Relaxed point defects in Ga7Te10 (R32)

Each is one defect in a periodic cell, named by the atoms that it adds and removes. Nearby atoms may have rearranged, and its site needn't be the most stable one. Unless it was free, the lattice is the bulk crystal's, which may come from another functional.

Sr in place of one Ga atom (Ga27SrTe40, charge -1), relaxed in r2SCAN+rVV10:
68
Lattice="-7.1944 -12.461 0 -14.3887 0 0 0 -8.3073 -11.9242" pbc="T T T"
Te -14.39 -16.601 -11.893
Te -17.278 -19.123 -10.852
Ga -14.638 -18.965 -10.803
Te -10.77 -17.822 -10.789
Ga -12.214 -15.582 -10.775
Ga -16.354 -15.115 -10.719
Te -15.057 -12.878 -10.703
Ga -14.179 -8.132 -10.703
Ga -10.157 -9.299 -10.489
Ga -8.397 -16.64 -10.418
Sr -5.01 -10.331 -9.807
Te -12.558 -10.014 -9.662
Te -2.114 -8.851 -9.723
Te -20.839 -18.226 -9.564
Te -8.489 -14.554 -8.942
Te -4.913 -13.327 -8.897
Te -8.399 -10.37 -8.906
Te -6.531 -6.614 -8.291
Te -16.694 -16.069 -8.216
Te -12.596 -14.908 -8.227
Ga -10.201 -15.631 -7.378
Ga -17.317 -13.6 -7.434
Ga -8.384 -8.274 -7.391
Ga -16.204 -9.719 -7.3
Ga -14.325 -16.659 -7.22
Te -15.092 -12.121 -7.133
Ga -12.151 -9.343 -7.096
Te -10.745 -7.094 -7.071
Ga -14.589 -5.897 -7.066
Te -2.841 -5.809 -7.005
Te -4.283 -9.512 -6.415
Te -14.353 -8.333 -5.966
Te -7.213 -12.522 -5.936
Te -11.407 -11.535 -5.945
Te -13.083 -4.172 -5.874
Ga -4.953 -11.56 -4.927
Te -10.097 -14.928 -4.814
Te -17.915 -13.769 -4.807
Te -7.886 -8.747 -4.82
Ga -7.117 -4.226 -4.754
Ga -7.443 -14.908 -4.734
Ga -9.131 -11.114 -4.749
Ga -15.591 -12.493 -4.553
Ga -10.112 -7.304 -4.474
Ga -2.986 -5.103 -4.426
Te -13.747 -14.249 -3.749
Te -5.385 -5.952 -3.707
Te -9.504 -4.851 -3.701
Te -15.612 -10.397 -3.065
Te -11.905 -8.343 -2.973
Te -15.551 -6.033 -2.901
Te -5.336 -10.676 -2.43
Te -9.509 -11.793 -2.187
Te -13.808 -2.342 -2.2
Ga -17.363 -11.47 -1.53
Ga -10.099 -9.329 -1.434
Ga -7.429 -1.825 -1.258
Ga -7.062 -12.36 -1.248
Ga -4.876 -5.165 -1.174
Ga -15.684 -4.035 -1.24
Te -7.87 -7.907 -1.086
Ga -9.195 -5.595 -1.131
Te -3.642 -2.899 -1.084
Te -10.069 -1.665 -1.133
Te -13.186 -12.343 -0.247
Te -18.494 -7.419 -0.156
Te -11.512 -5.122 -0.102
Te -7.153 -4.183 -0.072

Sr in place of one Ga atom (Ga27SrTe40, charge +1), relaxed in r2SCAN+rVV10:
68
Lattice="-7.1944 -12.461 0 -14.3887 0 0 0 -8.3073 -11.9242" pbc="T T T"
Te -14.251 -16.625 -11.911
Te -17.27 -19.114 -10.892
Ga -14.637 -18.981 -10.821
Te -10.696 -17.851 -10.755
Ga -12.096 -15.605 -10.744
Ga -16.088 -15.04 -10.735
Te -14.881 -12.786 -10.699
Ga -14.158 -8.062 -10.612
Ga -10.149 -9.293 -10.513
Ga -8.361 -16.632 -10.349
Sr -5.075 -10.244 -9.762
Te -12.542 -9.982 -9.668
Te -2.106 -8.844 -9.718
Te -20.807 -18.178 -9.396
Te -4.764 -13.362 -9.269
Te -8.434 -10.388 -8.9
Te -8.328 -14.613 -8.777
Te -16.708 -16.093 -8.374
Te -6.541 -6.645 -8.315
Te -12.595 -14.927 -8.228
Ga -17.358 -13.633 -7.548
Ga -10.197 -15.629 -7.361
Ga -8.405 -8.28 -7.401
Ga -14.363 -16.688 -7.287
Ga -16.228 -9.801 -7.329
Te -15.118 -12.196 -7.181
Ga -12.135 -9.351 -7.102
Te -10.758 -7.092 -7.042
Ga -14.711 -6.04 -7.001
Te -2.947 -5.846 -6.997
Te -4.291 -9.565 -6.408
Te -14.381 -8.458 -5.953
Te -7.211 -12.565 -5.932
Te -11.411 -11.545 -5.943
Te -13.624 -4.683 -5.002
Te -17.988 -13.854 -4.936
Ga -4.954 -11.601 -4.914
Te -10.211 -14.893 -4.788
Ga -9.143 -11.096 -4.764
Te -7.858 -8.772 -4.839
Ga -7.245 -4.189 -4.825
Ga -7.572 -14.802 -4.586
Ga -15.665 -12.558 -4.613
Ga -10.085 -7.339 -4.461
Ga -3.188 -5.052 -4.492
Te -13.807 -14.265 -3.781
Te -5.522 -5.908 -3.718
Te -9.546 -4.879 -3.675
Te -15.619 -10.464 -3.119
Te -11.87 -8.358 -2.944
Te -15.707 -5.976 -2.819
Te -5.285 -10.672 -2.429
Te -9.478 -11.741 -2.187
Te -13.77 -2.217 -2.119
Ga -17.333 -11.528 -1.547
Ga -10.041 -9.292 -1.401
Ga -4.896 -4.934 -1.282
Ga -7.427 -1.819 -1.269
Ga -7.061 -12.216 -1.165
Ga -9.133 -5.622 -1.12
Ga -15.654 -3.793 -1.128
Te -3.616 -2.714 -1.118
Te -10.06 -1.714 -1.146
Te -7.779 -7.908 -1.013
Te -17.775 -7.088 -0.854
Te -13.181 -12.329 -0.282
Te -11.411 -5.122 -0.026
Te -7.119 -4.177 -0.048

Sr in place of one Ga atom (Ga27SrTe40, atomic moments summing to 0.6 μB), relaxed in r2SCAN+rVV10:
68
Lattice="-7.1944 -12.461 0 -14.3887 0 0 0 -8.3073 -11.9242" pbc="T T T"
Te -4.238 -15.384 -11.606
Te -17.29 -19.103 -10.881
Ga -14.654 -18.963 -10.816
Te -10.774 -17.84 -10.807
Ga -12.181 -15.586 -10.781
Ga -16.168 -15.089 -10.657
Te -14.994 -12.807 -10.68
Ga -14.215 -8.134 -10.719
Ga -10.177 -9.285 -10.52
Ga -8.41 -16.652 -10.423
Sr -5.045 -10.366 -9.858
Te -12.569 -9.997 -9.681
Te -2.15 -8.852 -9.734
Te -20.866 -18.242 -9.556
Te -8.517 -14.556 -8.962
Te -4.925 -13.455 -8.916
Te -8.423 -10.362 -8.93
Te -6.514 -6.635 -8.321
Te -16.605 -16.116 -8.204
Te -12.579 -14.921 -8.229
Ga -10.193 -15.649 -7.367
Ga -17.26 -13.667 -7.446
Ga -8.39 -8.266 -7.415
Ga -16.206 -9.732 -7.325
Ga -14.237 -16.705 -7.183
Te -15.089 -12.135 -7.156
Ga -12.163 -9.339 -7.115
Te -10.754 -7.094 -7.088
Ga -14.604 -5.927 -7.055
Te -2.853 -5.823 -6.979
Te -4.301 -9.581 -6.475
Te -11.401 -11.537 -5.982
Te -14.367 -8.362 -5.963
Te -7.209 -12.536 -5.94
Te -13.113 -4.246 -5.788
Te -17.931 -13.791 -4.85
Ga -4.96 -11.572 -4.92
Te -10.104 -14.937 -4.807
Ga -9.14 -11.085 -4.793
Te -7.878 -8.74 -4.848
Ga -7.454 -14.914 -4.733
Ga -7.094 -4.267 -4.718
Ga -15.602 -12.518 -4.579
Ga -10.111 -7.305 -4.495
Ga -2.978 -5.105 -4.407
Te -13.746 -14.26 -3.77
Te -9.502 -4.855 -3.715
Te -5.354 -5.981 -3.633
Te -15.61 -10.42 -3.093
Te -11.899 -8.339 -2.988
Te -15.656 -6.093 -2.783
Te -5.329 -10.668 -2.433
Te -9.499 -11.778 -2.237
Te -13.795 -2.343 -2.21
Ga -17.361 -11.478 -1.551
Ga -10.094 -9.328 -1.453
Ga -7.072 -12.353 -1.265
Ga -7.443 -1.783 -1.289
Ga -9.199 -5.604 -1.151
Ga -4.89 -5.023 -1.183
Ga -15.673 -4.01 -1.22
Te -10.079 -1.666 -1.163
Te -7.863 -7.904 -1.086
Te -3.606 -2.806 -1.081
Te -13.187 -12.326 -0.257
Te -11.501 -5.118 -0.103
Te -7.181 -4.136 -0.093
Te -14.373 -8.293 -0.006
